Relaxed structures from a DFT study of an O vacancy near the interface of Al2O3 on Ga-terminated GaAs(001)

They can include metastable forms and reference structures, such as a clean host or a free molecule. Learned potentials proposed many of the starting structures, and made any amorphous part.

A reaction's end (Al56As48Ga56H4O94), relaxed in r2SCAN:
258
Lattice="11.3358 0 0 0 11.3358 0 -0.0466 0.1965 31.2178" pbc="T T T"
Ga 8.666 8.695 0.167
Ga 2.57 8.819 0.242
Ga 8.161 2.742 0.27
O 1.73 4.088 0.257
Ga 5.79 5.505 0.329
Ga 0.129 11.256 0.316
Ga 5.267 0.472 0.501
Ga 2.862 2.906 0.992
As 9.813 4.293 1.388
As 1.256 7.153 1.479
As 7.06 7.269 1.487
As 4.098 10.057 1.71
As 9.892 10.062 1.741
As 1.333 1.335 1.917
As 6.962 1.463 1.885
As 4.365 4.447 1.961
Ga 8.457 5.745 2.919
Ga 11.22 2.97 2.995
Ga 2.692 5.849 3.045
Ga 5.608 8.61 3.007
Ga 11.293 8.539 3.055
Ga 8.449 0.047 3.203
Ga 5.699 2.973 3.336
Ga 2.782 11.351 3.3
As 9.845 7.131 4.447
As 9.845 1.569 4.51
As 1.324 4.356 4.454
As 4.161 7.235 4.466
As 6.996 9.964 4.535
As 4.199 1.515 4.614
As 7.133 4.442 4.571
As 1.319 9.929 4.586
Ga 11.259 0.108 5.915
Ga 2.735 2.955 5.941
Ga 5.591 5.813 5.897
Ga 11.264 5.758 5.907
Ga 8.441 8.542 5.913
Ga 5.622 0.086 5.986
Ga 8.475 2.963 5.977
Ga 2.784 8.586 5.981
As 4.188 4.379 7.32
As 9.849 10.008 7.316
As 1.335 1.511 7.355
As 7.039 1.537 7.363
As 9.879 4.362 7.383
As 1.346 7.167 7.354
As 7.004 7.181 7.364
As 4.186 10.019 7.386
Ga 8.46 0.098 8.746
Ga 2.763 0.103 8.788
Ga 11.266 2.923 8.787
Ga 5.593 2.957 8.758
Ga 2.779 5.774 8.761
Ga 8.425 5.759 8.781
Ga 5.606 8.609 8.792
Ga 11.279 8.619 8.762
As 4.188 1.533 10.176
As 9.851 1.494 10.203
As 1.367 4.346 10.15
As 7.007 4.349 10.212
As 4.163 7.208 10.196
As 9.848 7.201 10.164
As 1.351 10.024 10.224
As 7.046 10.041 10.161
Ga 11.294 5.779 11.539
Ga 5.637 0.12 11.569
Ga 2.75 2.937 11.581
Ga 8.406 2.885 11.622
Ga 5.587 5.806 11.606
Ga 8.448 8.63 11.585
Ga 11.284 0.12 11.657
Ga 2.762 8.605 11.671
As 9.897 4.329 12.915
As 4.132 4.377 12.968
As 1.32 7.138 13.047
As 6.99 7.274 12.992
As 9.871 9.998 13.048
As 4.252 10.067 13.005
As 6.987 1.479 13.09
As 1.366 1.567 13.065
Ga 8.481 5.792 14.206
Ga 2.889 0.18 14.413
Ga 5.479 2.962 14.394
Ga 11.292 3.048 14.475
Ga 2.736 5.709 14.481
Ga 11.246 8.547 14.489
Ga 5.594 8.666 14.518
Ga 8.431 11.344 14.49
As 7.001 4.455 15.543
As 1.539 9.979 15.738
As 9.87 1.515 15.798
As 9.806 7.016 15.825
As 4.075 7.251 15.803
As 4.098 1.662 15.979
As 1.283 4.421 16.034
As 7.08 9.989 16.074
Ga 8.223 2.924 16.882
Ga 0.194 0.186 16.972
Ga 5.644 5.848 16.998
Ga 5.807 0.43 17.214
Ga 8.195 8.034 17.313
Ga 0.227 6.26 17.524
Ga 2.34 2.728 17.587
Ga 2.865 8.77 17.555
O 6.99 1.801 17.873
H 5.018 4.791 17.975
H 2.74 6.323 18.032
O 6.687 7.144 17.952
H 3.039 5.643 18.085
O 1.267 1.216 18.184
O 11.213 10.326 18.398
O 8.694 3.706 18.462
O 4.411 8.458 18.608
O 4.804 11.261 18.698
Al 11.092 8.609 18.761
O 9.367 8.035 18.866
O 2.844 3.787 19.043
O 11.271 5.066 18.96
O 2.384 9.987 19.171
Al 7.553 2.435 19.488
Al 5.842 7.609 19.536
Al 1.135 11.258 19.534
Al 10.034 3.868 19.675
Al 4.076 9.76 19.799
Al 5.227 0.8 20.127
O 6.38 3.771 20.078
Al 4.388 4.012 20.11
Al 1.374 4.723 20.156
O 4.908 6.059 20.201
O 6.939 0.756 20.314
O 9.142 2.297 20.298
O 1.863 6.595 20.293
O 0.342 3.14 20.363
O 7.337 6.896 20.419
O 6.092 9.307 20.445
Al 8.869 7.689 20.587
O -0.014 8.568 20.555
O 4.371 2.224 20.747
O 10.897 11.267 20.737
Al 7.239 5.182 20.811
O 9.048 4.895 20.87
O 1.868 0.842 21.004
Al 3.46 6.693 21.033
O 3.85 8.442 21.139
O 8.745 9.36 21.141
Al 7.344 10.502 21.212
O 4.305 11.009 21.194
Al 9.743 1.113 21.343
O 3.077 4.653 21.276
Al 0.557 7.053 21.421
Al 10.428 9.784 21.566
Al 0.906 2.169 21.669
O 0.323 5.263 21.688
Al 3.392 1.163 21.84
O 9.901 7.119 22.042
O 8.567 0.249 22.23
Al 5.028 9.265 22.252
Al 9.996 5.239 22.402
O 6.757 5.191 22.527
O 10.776 1.81 22.624
O 2.171 2.718 22.817
O 3.544 6.555 22.907
O 6.476 10.322 22.851
Al 2.969 4.47 23.032
O 1.046 7.672 23.024
O 6.042 7.863 23.034
O 6.674 2.098 23.267
O 9.026 3.832 23.316
Al 5.386 6.177 23.322
O 10.767 9.69 23.304
O 3.99 0.828 23.475
Al 7.235 3.781 23.512
O 4.62 4.366 23.615
O 3.723 9.391 23.601
Al 7.662 0.338 23.761
Al 10.645 7.609 23.832
Al 2.642 7.908 23.801
Al 9.848 2.432 24.002
O 10.625 5.814 24.037
Al 7.142 8.853 24.088
O 1.495 0.676 24.288
Al 5.339 1.605 24.283
Al 0.38 10.658 24.469
Al 3.082 10.877 24.471
Al 1.541 2.557 24.617
O 2.024 4.428 24.56
O 8.252 10.181 24.571
O 8.773 7.8 24.681
O 8.762 1.383 24.849
O 11.159 3.068 24.962
O 1.761 9.673 25.018
O 5.294 6.275 25.077
O 6.423 0.486 25.22
O 6.812 4.2 25.157
Al 5 4.444 25.403
Al 10.864 4.787 25.406
O 4.676 2.636 25.52
O 2.32 7.169 25.476
Al 9.478 9.375 25.516
O 11.015 8.165 25.574
O 6.112 8.948 25.623
O 10.61 10.769 25.826
Al 2.24 5.447 26.021
O 3.985 11.379 25.954
Al 1.331 8.452 26.239
O 9.385 5.116 26.337
Al 5.848 7.325 26.34
Al 7.793 1.142 26.427
O 2.03 2.297 26.381
Al 5.65 10.512 26.383
Al 8.957 7.084 26.505
Al 3.704 1.719 26.612
O 3.753 4.852 26.648
Al 7.598 4.558 26.714
O 0.622 5.219 26.742
O 7.333 6.493 26.817
O 7.921 2.773 27.047
O 8.866 8.898 27.102
O 4.608 7.223 27.584
Al 10.543 11.083 27.556
O 6.683 11.483 27.622
O 9.079 0.678 27.807
Al 0.864 2.293 27.78
O 6.049 4.517 27.804
O 2.089 9.007 27.759
O 4.834 9.825 27.862
O 0.705 0.548 28.023
O 10.674 3.153 27.995
O 9.945 6.907 27.997
Al 10.4 5.164 28.105
O 4.353 1.671 28.227
Al 4.508 5.528 28.263
Al 9.014 2.646 28.437
Al 3.745 8.525 28.399
O 11.008 9.689 28.507
O 8.629 4.506 28.757
Al 9.655 8.539 28.768
Al 4.831 11.304 28.783
Al 1.425 10.345 28.922
O 1.861 2.832 29.128
O 3.034 5.375 29.121
Al 7.693 11.449 29.228
Al 6.951 4.854 29.295
O 3.023 11.285 29.3
Al 3.138 1.713 29.543
O 0.1 5.34 29.586
O 5.686 6.034 29.732
O 8.426 9.835 29.716
Al 1.713 4.571 29.799
O 8.285 1.841 29.885
O 3.511 8.471 30.077
O 6.01 11.444 30.096
H 10.778 0.958 30.395
O 9.783 7.719 30.472
O 1.169 10.138 30.706
O 6.898 4.22 30.93
O 3.942 1.972 31.064
Ga 10.858 6.255 31.144

A reaction's end (Al56As48Ga56H4O94), relaxed in r2SCAN:
258
Lattice="11.3358 0 0 0 11.3358 0 -0.0466 0.1965 31.2178" pbc="T T T"
Ga 8.667 8.71 0.181
Ga 2.578 8.826 0.241
Ga 8.164 2.755 0.279
O 1.734 4.092 0.277
Ga 5.797 5.515 0.349
Ga 0.137 11.258 0.332
Ga 5.27 0.477 0.5
Ga 2.873 2.908 0.994
As 9.832 4.29 1.39
As 1.279 7.148 1.481
As 7.085 7.263 1.504
As 4.121 10.048 1.708
As 9.914 10.052 1.757
As 1.36 1.325 1.924
As 6.98 1.449 1.884
As 4.385 4.433 1.972
Ga 8.485 5.73 2.925
Ga 11.243 2.958 2.99
Ga 2.713 5.835 3.044
Ga 5.633 8.6 3.007
Ga 11.321 8.524 3.06
Ga 8.47 0.036 3.205
Ga 5.724 2.954 3.339
Ga 2.809 11.334 3.302
As 9.881 1.545 4.506
As 1.359 4.329 4.451
As 9.884 7.104 4.451
As 4.199 7.208 4.46
As 7.031 9.939 4.535
As 4.236 1.486 4.618
As 7.169 4.413 4.572
As 1.358 9.902 4.589
Ga 11.295 0.079 5.908
Ga 2.772 2.925 5.937
Ga 11.307 5.724 5.904
Ga 5.63 5.784 5.892
Ga 8.481 8.514 5.909
Ga 5.663 0.054 5.984
Ga 8.515 2.93 5.972
Ga 2.83 8.55 5.972
As 1.383 1.468 7.349
As 4.238 4.337 7.313
As 1.41 7.116 7.345
As 9.899 9.968 7.311
As 7.092 1.492 7.357
As 9.932 4.317 7.376
As 7.055 7.14 7.358
As 4.24 9.968 7.377
Ga 5.647 2.908 8.741
Ga 0.009 8.57 8.733
Ga 8.511 11.387 8.745
Ga 11.317 2.876 8.782
Ga 2.838 5.72 8.764
Ga 8.482 5.711 8.764
Ga 5.664 8.564 8.789
Ga 2.813 11.381 8.767
As 4.258 1.456 10.143
As 9.933 7.14 10.128
As 9.911 1.439 10.201
As 1.435 4.277 10.152
As 7.072 4.291 10.191
As 4.235 7.151 10.197
As 1.413 9.96 10.206
As 7.114 9.98 10.166
Ga 0.028 5.724 11.523
Ga 2.817 2.825 11.553
Ga 8.461 2.829 11.611
Ga 5.67 5.743 11.592
Ga 8.556 8.562 11.551
Ga 0.009 11.381 11.638
Ga 5.696 11.395 11.562
Ga 2.828 8.545 11.66
As 4.213 4.266 12.902
As 9.97 4.27 12.893
As 1.38 7.085 13.04
As 7.138 7.188 12.955
As 9.949 9.926 13.046
As 4.31 10.006 13.001
As 1.453 1.438 13.053
As 7.053 1.416 13.082
Ga 8.59 5.713 14.245
Ga 0.012 2.921 14.389
Ga 5.544 2.895 14.387
Ga 2.808 5.586 14.375
Ga 5.764 8.628 14.41
Ga 0.031 8.536 14.516
Ga 8.506 11.283 14.474
Ga 2.934 11.385 14.485
As 7.116 4.338 15.549
As 4.377 7.009 15.54
As 9.982 1.421 15.765
As 1.376 4.266 15.919
As 9.864 7.034 15.857
As 1.67 9.807 15.885
As 4.14 1.624 15.971
As 7.125 9.944 16.051
Ga 8.318 2.788 16.881
Ga 0.313 0.138 16.999
Ga 5.78 5.72 17.013
Ga 5.807 0.363 17.203
Ga 3.075 8.077 17.222
Ga 0.232 5.983 17.32
Ga 8.178 8.035 17.363
H 1.962 6.867 17.458
Ga 2.385 2.719 17.602
O 7.028 1.725 17.859
H 4.992 4.756 17.947
O 6.646 7.141 17.954
H 0.276 7.761 18.008
O 1.284 1.27 18.202
O 8.709 3.68 18.424
O 11.005 10.555 18.471
O 4.297 8.42 18.58
O 4.723 11.201 18.638
O 11.254 5.094 18.904
O 9.228 8.182 18.942
Al 10.904 8.873 18.903
O 2.816 3.896 18.987
O 2.107 10.071 19.424
Al 7.509 2.416 19.484
Al 5.779 7.636 19.553
Al 1.017 11.39 19.647
Al 10 3.879 19.671
Al 3.775 9.738 19.714
Al 5.16 0.74 20.061
O 6.358 3.776 20.052
Al 4.342 4.046 20.086
Al 1.344 4.775 20.127
O 4.844 6.04 20.171
O 6.869 0.755 20.3
O 9.093 2.312 20.304
O 1.806 6.637 20.257
O 0.297 3.196 20.359
O 7.276 6.891 20.423
O 6.106 9.298 20.456
O 11.19 8.625 20.642
O 4.323 2.208 20.659
Al 8.772 7.74 20.658
Al 7.21 5.178 20.807
O 9.017 4.901 20.858
O 10.841 11.306 20.854
Al 3.403 6.69 21.007
O 1.789 0.983 21.066
O 3.829 8.424 21.078
O 4.229 10.985 21.147
Al 7.288 10.53 21.227
O 3.011 4.669 21.269
O 8.678 9.388 21.268
Al 9.693 1.175 21.397
Al 0.509 7.104 21.41
Al 0.856 2.305 21.734
O 0.267 5.319 21.659
Al 10.346 9.838 21.683
Al 3.37 1.155 21.784
O 9.805 7.127 22.086
Al 4.979 9.304 22.172
O 8.504 0.305 22.25
Al 9.948 5.276 22.407
O 6.704 5.21 22.517
O 10.716 1.911 22.653
O 2.086 2.841 22.888
O 3.479 6.58 22.889
O 6.404 10.367 22.855
O 0.989 7.71 23.022
O 5.986 7.898 23.014
Al 2.903 4.543 23.05
O 6.623 2.138 23.27
O 8.97 3.887 23.337
Al 5.339 6.214 23.309
O 3.941 0.87 23.433
O 10.701 9.722 23.401
Al 7.182 3.817 23.519
O 3.655 9.429 23.542
O 4.565 4.414 23.608
Al 7.607 0.388 23.777
Al 2.592 7.946 23.788
Al 10.593 7.623 23.86
Al 9.798 2.503 24.047
O 10.61 5.831 24.045
Al 7.074 8.907 24.064
O 1.456 0.729 24.305
Al 5.278 1.641 24.27
Al 3.039 10.914 24.44
Al 0.35 10.713 24.515
O 1.982 4.51 24.611
O 8.19 10.221 24.579
Al 1.502 2.623 24.653
O 8.75 7.838 24.689
O 8.717 1.426 24.865
O 11.119 3.116 25.006
O 1.729 9.717 25.031
O 5.251 6.314 25.065
O 6.373 0.539 25.225
O 6.758 4.228 25.168
Al 4.946 4.484 25.391
Al 10.859 4.84 25.435
O 4.607 2.676 25.5
O 2.304 7.22 25.481
Al 9.44 9.416 25.504
O 10.986 8.178 25.604
O 6.061 8.982 25.609
O 10.568 10.807 25.856
O 3.949 11.414 25.922
Al 2.223 5.509 26.064
Al 1.302 8.488 26.246
Al 5.819 7.357 26.329
Al 7.755 1.183 26.441
O 1.996 2.335 26.406
O 9.363 5.151 26.353
Al 5.612 10.549 26.367
Al 8.937 7.126 26.514
Al 3.667 1.744 26.607
Al 7.566 4.598 26.711
O 3.74 4.897 26.672
O 0.599 5.281 26.785
O 7.306 6.528 26.801
O 7.903 2.814 27.062
O 8.845 8.937 27.108
O 6.653 0.175 27.621
O 4.6 7.252 27.596
Al 10.51 11.107 27.583
O 9.045 0.705 27.826
Al 0.841 2.316 27.806
O 6.047 4.55 27.832
O 2.066 9.032 27.769
O 4.8 9.862 27.843
O 0.678 0.571 28.044
O 10.659 3.181 28.017
O 9.904 6.936 28.02
Al 10.383 5.2 28.128
O 4.334 1.694 28.215
Al 4.511 5.559 28.286
Al 3.728 8.557 28.394
Al 8.997 2.684 28.452
O 10.988 9.715 28.53
O 8.633 4.534 28.796
Al 9.633 8.567 28.779
Al 4.825 11.333 28.774
Al 1.409 10.368 28.93
O 1.849 2.852 29.148
O 3.042 5.39 29.154
Al 7.683 11.471 29.227
Al 6.954 4.881 29.318
O 3.012 11.308 29.302
Al 3.132 1.734 29.545
O 0.102 5.369 29.602
O 8.412 9.854 29.731
Al 1.712 4.591 29.82
O 5.693 6.064 29.758
O 8.274 1.864 29.896
O 3.517 8.491 30.074
O 6.002 11.461 30.09
H 10.771 0.967 30.425
O 9.786 7.742 30.489
O 1.172 10.143 30.716
O 6.897 4.232 30.949
O 3.95 1.981 31.062
Ga 10.858 6.279 31.155

A reaction's end (Al56As48Ga56H4O94), relaxed in r2SCAN:
258
Lattice="11.3358 0 0 0 11.3358 0 -0.0466 0.1965 31.2178" pbc="T T T"
Ga 8.666 8.695 0.167
Ga 2.57 8.819 0.242
Ga 8.161 2.742 0.27
O 1.731 4.088 0.257
Ga 5.79 5.505 0.329
Ga 0.129 11.256 0.316
Ga 5.267 0.472 0.501
Ga 2.862 2.906 0.992
As 9.813 4.293 1.388
As 1.256 7.153 1.479
As 7.06 7.268 1.487
As 4.099 10.057 1.71
As 9.892 10.062 1.741
As 1.333 1.335 1.917
As 6.962 1.463 1.885
As 4.366 4.447 1.961
Ga 8.457 5.745 2.919
Ga 11.22 2.969 2.995
Ga 2.692 5.849 3.045
Ga 5.608 8.61 3.007
Ga 11.293 8.538 3.055
Ga 8.449 0.047 3.203
Ga 5.699 2.973 3.336
Ga 2.782 11.351 3.3
As 9.845 7.131 4.447
As 9.845 1.569 4.51
As 1.324 4.356 4.454
As 4.161 7.235 4.466
As 6.996 9.963 4.535
As 4.199 1.514 4.614
As 7.133 4.442 4.571
As 1.319 9.929 4.586
Ga 11.258 0.107 5.915
Ga 2.735 2.955 5.941
Ga 5.591 5.813 5.897
Ga 11.264 5.758 5.907
Ga 8.441 8.542 5.913
Ga 5.622 0.086 5.986
Ga 8.475 2.963 5.977
Ga 2.784 8.586 5.98
As 4.187 4.379 7.32
As 9.849 10.007 7.316
As 1.335 1.51 7.354
As 7.038 1.537 7.363
As 9.879 4.362 7.383
As 1.346 7.167 7.354
As 7.004 7.181 7.363
As 4.186 10.018 7.385
Ga 8.46 0.098 8.746
Ga 2.762 0.103 8.788
Ga 11.265 2.922 8.787
Ga 5.593 2.957 8.758
Ga 2.779 5.774 8.76
Ga 8.425 5.759 8.78
Ga 5.605 8.608 8.792
Ga 11.278 8.619 8.762
As 1.367 4.346 10.15
As 4.188 1.533 10.176
As 9.851 1.494 10.203
As 7.006 4.349 10.211
As 4.163 7.207 10.196
As 9.847 7.201 10.164
As 1.351 10.024 10.224
As 7.045 10.041 10.161
Ga 11.294 5.778 11.539
Ga 5.636 0.119 11.569
Ga 2.749 2.937 11.581
Ga 8.405 2.885 11.622
Ga 5.586 5.805 11.606
Ga 8.447 8.63 11.585
Ga 11.283 0.119 11.656
Ga 2.761 8.604 11.671
As 9.896 4.329 12.914
As 4.131 4.377 12.968
As 1.319 7.138 13.047
As 6.989 7.274 12.992
As 9.87 9.997 13.048
As 4.251 10.067 13.005
As 6.987 1.479 13.09
As 1.365 1.566 13.065
Ga 8.48 5.792 14.206
Ga 2.888 0.18 14.413
Ga 5.478 2.962 14.393
Ga 11.29 3.048 14.475
Ga 2.736 5.708 14.481
Ga 11.245 8.547 14.489
Ga 5.592 8.665 14.519
Ga 8.43 11.344 14.489
As 7 4.455 15.543
As 1.538 9.979 15.738
As 9.869 1.515 15.797
As 9.806 7.016 15.825
As 4.074 7.25 15.805
As 4.097 1.661 15.978
As 1.283 4.42 16.034
As 7.079 9.989 16.074
Ga 8.223 2.924 16.882
Ga 0.194 0.186 16.972
Ga 5.645 5.847 16.999
Ga 5.807 0.43 17.214
Ga 8.195 8.035 17.313
Ga 0.227 6.26 17.523
Ga 2.34 2.728 17.587
Ga 2.864 8.77 17.555
O 6.99 1.802 17.873
H 5.02 4.791 17.977
H 2.74 6.322 18.033
O 6.687 7.144 17.952
H 3.031 5.638 18.084
O 1.267 1.216 18.184
O 11.213 10.327 18.398
O 8.695 3.706 18.462
O 4.411 8.457 18.609
O 4.804 11.26 18.697
Al 11.091 8.609 18.76
O 9.366 8.036 18.866
O 2.844 3.787 19.043
O 11.271 5.066 18.959
O 2.384 9.987 19.171
Al 7.553 2.435 19.488
Al 5.842 7.608 19.536
Al 1.135 11.258 19.534
Al 10.035 3.868 19.674
Al 4.077 9.759 19.799
Al 5.228 0.8 20.125
O 6.38 3.771 20.078
Al 4.388 4.013 20.11
Al 1.374 4.724 20.156
O 4.907 6.059 20.201
O 6.939 0.756 20.314
O 9.142 2.296 20.298
O 1.863 6.596 20.292
O 0.343 3.141 20.363
O 7.337 6.895 20.419
O 6.092 9.307 20.446
Al 8.869 7.689 20.587
O -0.015 8.567 20.555
O 4.371 2.224 20.746
O 10.897 11.267 20.737
Al 7.241 5.181 20.811
O 9.049 4.894 20.87
O 1.868 0.843 21.004
Al 3.46 6.693 21.033
O 3.85 8.442 21.14
O 8.745 9.36 21.141
Al 7.344 10.502 21.211
O 4.305 11.01 21.194
Al 9.744 1.113 21.343
O 3.077 4.653 21.276
Al 0.558 7.053 21.421
Al 10.428 9.783 21.566
Al 0.906 2.17 21.669
O 0.324 5.264 21.688
Al 3.393 1.163 21.839
O 9.901 7.12 22.042
O 8.567 0.249 22.23
Al 5.029 9.265 22.252
Al 9.996 5.239 22.402
O 6.757 5.191 22.527
O 10.776 1.81 22.624
O 2.171 2.719 22.817
O 3.544 6.555 22.908
O 6.476 10.322 22.851
Al 2.969 4.47 23.032
O 1.046 7.672 23.023
O 6.042 7.863 23.034
O 6.674 2.098 23.267
O 9.027 3.833 23.317
Al 5.387 6.177 23.322
O 10.767 9.69 23.304
O 3.991 0.829 23.475
Al 7.235 3.781 23.512
O 4.62 4.366 23.616
O 3.724 9.392 23.601
Al 7.662 0.338 23.761
Al 10.645 7.609 23.832
Al 2.643 7.909 23.8
Al 9.848 2.433 24.002
O 10.625 5.814 24.037
Al 7.142 8.853 24.088
O 1.495 0.677 24.288
Al 5.339 1.605 24.283
Al 0.38 10.658 24.469
Al 3.082 10.877 24.471
Al 1.541 2.558 24.617
O 2.024 4.428 24.56
O 8.252 10.181 24.571
O 8.773 7.8 24.681
O 8.762 1.384 24.849
O 11.159 3.069 24.962
O 1.761 9.673 25.018
O 5.294 6.275 25.077
O 6.423 0.486 25.22
O 6.812 4.2 25.158
Al 5 4.444 25.403
Al 10.864 4.787 25.406
O 4.677 2.636 25.52
O 2.32 7.17 25.476
Al 9.478 9.375 25.515
O 11.015 8.165 25.574
O 6.112 8.948 25.623
O 10.61 10.769 25.826
Al 2.241 5.447 26.022
O 3.985 11.379 25.954
Al 1.331 8.452 26.239
O 9.385 5.117 26.336
Al 5.849 7.325 26.34
Al 7.793 1.142 26.427
O 2.03 2.297 26.381
Al 5.65 10.513 26.383
Al 8.958 7.084 26.505
Al 3.704 1.719 26.612
O 3.753 4.853 26.648
Al 7.598 4.558 26.715
O 0.622 5.219 26.742
O 7.334 6.494 26.817
O 7.921 2.773 27.047
O 8.866 8.898 27.102
O 4.608 7.224 27.584
Al 10.543 11.083 27.556
O 6.683 11.483 27.622
O 9.079 0.678 27.807
Al 0.865 2.293 27.78
O 6.049 4.517 27.804
O 2.089 9.007 27.759
O 4.834 9.825 27.862
O 0.705 0.548 28.024
O 10.675 3.153 27.996
O 9.946 6.907 27.997
Al 10.4 5.165 28.105
O 4.354 1.671 28.227
Al 4.509 5.528 28.263
Al 9.014 2.646 28.437
Al 3.746 8.526 28.399
O 11.009 9.689 28.507
O 8.63 4.506 28.757
Al 9.655 8.539 28.768
Al 4.832 11.305 28.783
Al 1.425 10.345 28.922
O 1.861 2.832 29.128
O 3.035 5.375 29.121
Al 7.693 11.449 29.228
Al 6.952 4.855 29.295
O 3.024 11.285 29.3
Al 3.138 1.714 29.543
O 0.1 5.34 29.586
O 5.686 6.034 29.732
O 8.426 9.836 29.716
Al 1.714 4.571 29.799
O 8.285 1.841 29.885
O 3.511 8.471 30.077
O 6.011 11.444 30.096
H 10.778 0.958 30.395
O 9.783 7.72 30.472
O 1.169 10.138 30.706
O 6.899 4.22 30.929
O 3.942 1.972 31.064
Ga 10.858 6.255 31.144
